Relaxed structures: K2HgGeSe4

In K2HgGeSe4, every K atom was replaced by Na, Rb, Ag or Cs. Each began in the structure of K2HgGeSe4, and the atoms and the lattice relaxed within its symmetry.

K2HgGeSe4 (I-42m), relaxed in r2SCAN+SOC (our DFT code):
{"group": "I-42m", "cell": {"a": 8.046, "c": 6.914}, "sites": [["Ge", "2b", 0, 0, 0.5], ["Hg", "2a", 0, 0, 0], ["K", "4c", 0, 0.5, 0], ["Se", "8i", 0.1639, 0.1639, 0.7151]]}

K2HgGeSe4 (I-42m), relaxed in AM05 (SIESTA):
{"group": "I-42m", "cell": {"a": 8.06, "c": 6.942}, "sites": [["Ge", "2b", 0, 0, 0.5], ["Hg", "2a", 0, 0, 0], ["K", "4c", 0, 0.5, 0], ["Se", "8i", 0.1666, 0.1666, 0.7169]]}

Na2HgGeSe4 (I-42m), relaxed in PBEsol (our DFT code):
{"group": "I-42m", "cell": {"a": 7.522, "c": 6.718}, "sites": [["Ge", "2b", 0, 0, 0.5], ["Hg", "2a", 0, 0, 0], ["Na", "4c", 0, 0.5, 0], ["Se", "8i", 0.1787, 0.1787, 0.7143]]}

Na2HgGeSe4 (I-42m), relaxed in r2SCAN (our DFT code):
{"group": "I-42m", "cell": {"a": 7.609, "c": 6.816}, "sites": [["Ge", "2b", 0, 0, 0.5], ["Hg", "2a", 0, 0, 0], ["Na", "4c", 0, 0.5, 0], ["Se", "8i", 0.1756, 0.1756, 0.7114]]}

Na2HgGeSe4 (I-42m), relaxed in r2SCAN+SOC (our DFT code):
{"group": "I-42m", "cell": {"a": 7.61, "c": 6.801}, "sites": [["Ge", "2b", 0, 0, 0.5], ["Hg", "2a", 0, 0, 0], ["Na", "4c", 0, 0.5, 0], ["Se", "8i", 0.1753, 0.1753, 0.7125]]}

Na2HgGeSe4 (I-42m), relaxed in AM05 (SIESTA):
{"group": "I-42m", "cell": {"a": 7.646, "c": 6.797}, "sites": [["Ge", "2b", 0, 0, 0.5], ["Hg", "2a", 0, 0, 0], ["Na", "4c", 0, 0.5, 0], ["Se", "8i", 0.1781, 0.1781, 0.7148]]}

Rb2HgGeSe4 (I-42m), relaxed in HSE06 (our DFT code):
{"group": "I-42m", "cell": {"a": 8.382, "c": 6.999}, "sites": [["Ge", "2b", 0, 0, 0.5], ["Hg", "2a", 0, 0, 0], ["Rb", "4c", 0, 0.5, 0], ["Se", "8i", 0.1557, 0.1557, 0.7149]]}

Rb2HgGeSe4 (I-42m), relaxed in r2SCAN+SOC (our DFT code):
{"group": "I-42m", "cell": {"a": 8.306, "c": 6.982}, "sites": [["Ge", "2b", 0, 0, 0.5], ["Hg", "2a", 0, 0, 0], ["Rb", "4c", 0, 0.5, 0], ["Se", "8i", 0.1578, 0.1578, 0.7156]]}

Rb2HgGeSe4 (I-42m), relaxed in AM05 (SIESTA):
{"group": "I-42m", "cell": {"a": 8.331, "c": 7.029}, "sites": [["Ge", "2b", 0, 0, 0.5], ["Hg", "2a", 0, 0, 0], ["Rb", "4c", 0, 0.5, 0], ["Se", "8i", 0.1599, 0.1599, 0.7173]]}

Ag2HgGeSe4 (I-42m), unstable to distortion according to a learned potential, relaxed in HSE06 (our DFT code):
{"group": "I-42m", "cell": {"a": 7.437, "c": 6.695}, "sites": [["Ag", "4c", 0, 0.5, 0], ["Ge", "2b", 0, 0, 0.5], ["Hg", "2a", 0, 0, 0], ["Se", "8i", 0.1812, 0.1812, 0.7079]]}

Ag2HgGeSe4 (I-42m), unstable to distortion according to a learned potential, relaxed in PBEsol (our DFT code):
{"group": "I-42m", "cell": {"a": 7.239, "c": 6.581}, "sites": [["Ag", "4c", 0, 0.5, 0], ["Ge", "2b", 0, 0, 0.5], ["Hg", "2a", 0, 0, 0], ["Se", "8i", 0.1896, 0.1896, 0.7079]]}

Ag2HgGeSe4 (I-42m), unstable to distortion according to a learned potential, relaxed in r2SCAN (our DFT code):
{"group": "I-42m", "cell": {"a": 7.397, "c": 6.71}, "sites": [["Ag", "4c", 0, 0.5, 0], ["Ge", "2b", 0, 0, 0.5], ["Hg", "2a", 0, 0, 0], ["Se", "8i", 0.1831, 0.1831, 0.7063]]}

Ag2HgGeSe4 (I-42m), unstable to distortion according to a learned potential, relaxed in AM05 (SIESTA):
{"group": "I-42m", "cell": {"a": 7.315, "c": 6.648}, "sites": [["Ag", "4c", 0, 0.5, 0], ["Ge", "2b", 0, 0, 0.5], ["Hg", "2a", 0, 0, 0], ["Se", "8i", 0.1898, 0.1898, 0.7095]]}

Cs2HgGeSe4 (I-42m), relaxed in PBEsol (our DFT code):
{"group": "I-42m", "cell": {"a": 8.467, "c": 7.047}, "sites": [["Cs", "4c", 0, 0.5, 0], ["Ge", "2b", 0, 0, 0.5], ["Hg", "2a", 0, 0, 0], ["Se", "8i", 0.1535, 0.1535, 0.7176]]}

Cs2HgGeSe4 (I-42m), relaxed in r2SCAN+SOC (our DFT code):
{"group": "I-42m", "cell": {"a": 8.63, "c": 7.121}, "sites": [["Cs", "4c", 0, 0.5, 0], ["Ge", "2b", 0, 0, 0.5], ["Hg", "2a", 0, 0, 0], ["Se", "8i", 0.1502, 0.1502, 0.7158]]}

Cs2HgGeSe4 (I-42m), relaxed in AM05 (SIESTA):
{"group": "I-42m", "cell": {"a": 8.636, "c": 7.155}, "sites": [["Cs", "4c", 0, 0.5, 0], ["Ge", "2b", 0, 0, 0.5], ["Hg", "2a", 0, 0, 0], ["Se", "8i", 0.1527, 0.1527, 0.7174]]}

Ag2HgGeSe4 (I-42m), held on the lattice of K2HgGeSe4, relaxed in HSE06 (our DFT code):
{"group": "I-42m", "cell": {"a": 8.123, "c": 6.929}, "sites": [["Ag", "4c", 0, 0.5, 0], ["Ge", "2b", 0, 0, 0.5], ["Hg", "2a", 0, 0, 0], ["Se", "8i", 0.1654, 0.1654, 0.7078]]}

Ag2HgGeSe4 (I-42m), held on the lattice of K2HgGeSe4, relaxed in PBEsol (our DFT code):
{"group": "I-42m", "cell": {"a": 7.937, "c": 6.848}, "sites": [["Ag", "4c", 0, 0.5, 0], ["Ge", "2b", 0, 0, 0.5], ["Hg", "2a", 0, 0, 0], ["Se", "8i", 0.1721, 0.1721, 0.7078]]}

Ag2HgGeSe4 (I-42m), held on the lattice of K2HgGeSe4, relaxed in r2SCAN (our DFT code):
{"group": "I-42m", "cell": {"a": 8.047, "c": 6.925}, "sites": [["Ag", "4c", 0, 0.5, 0], ["Ge", "2b", 0, 0, 0.5], ["Hg", "2a", 0, 0, 0], ["Se", "8i", 0.1684, 0.1684, 0.7062]]}

Ag2HgGeSe4 (I-42m), held on the lattice of K2HgGeSe4, relaxed in AM05 (SIESTA):
{"group": "I-42m", "cell": {"a": 8.06, "c": 6.942}, "sites": [["Ag", "4c", 0, 0.5, 0], ["Ge", "2b", 0, 0, 0.5], ["Hg", "2a", 0, 0, 0], ["Se", "8i", 0.171, 0.171, 0.7094]]}
